Relaxed structures: Im-3m Na(100) on Fm-3m HfN(100)

5 cells of Na(100) on 9 of HfN(100), with [012] along [011]; the film is strained by +2.4% and +2.4% in the plane and −2.6% along its normal. The learned potential PET-MAD placed the film on the substrate, for up to three pairs of terminations. DFT then relaxed up to 6 Å on each side of the interface, with the rest of the substrate held and the rest of the film rigid, and the same atoms of each slab alone.

The strained slab of Im-3m Na(100) alone (Na30), relaxed in r2SCAN+rVV10:
30
Lattice="9.5759 0 0 0 9.5759 0 0 0 24" pbc="T T F"
Na 6.785 1.634 6.933
Na 1.035 3.548 6.937
Na 4.867 5.457 6.924
Na 8.704 7.388 6.932
Na 2.951 9.287 6.931
Na 0.085 0.679 8.998
Na 3.909 2.591 8.989
Na 7.74 4.517 8.994
Na 1.994 6.418 8.992
Na 5.824 8.331 8.99
Na 6.78 1.637 10.979
Na 1.039 3.553 10.986
Na 4.862 5.466 10.984
Na 8.699 7.384 10.992
Na 2.957 9.296 10.98
Na 0.081 0.683 13.016
Na 3.911 2.598 13.016
Na 7.741 4.513 13.016
Na 1.996 6.428 13.016
Na 5.826 8.344 13.016
Na 6.772 1.626 15.042
Na 1.026 3.541 15.042
Na 4.856 5.456 15.042
Na 8.687 7.371 15.042
Na 2.941 9.286 15.042
Na 0.069 0.672 17.076
Na 3.899 2.587 17.076
Na 7.729 4.502 17.076
Na 1.984 6.418 17.076
Na 5.814 8.333 17.076
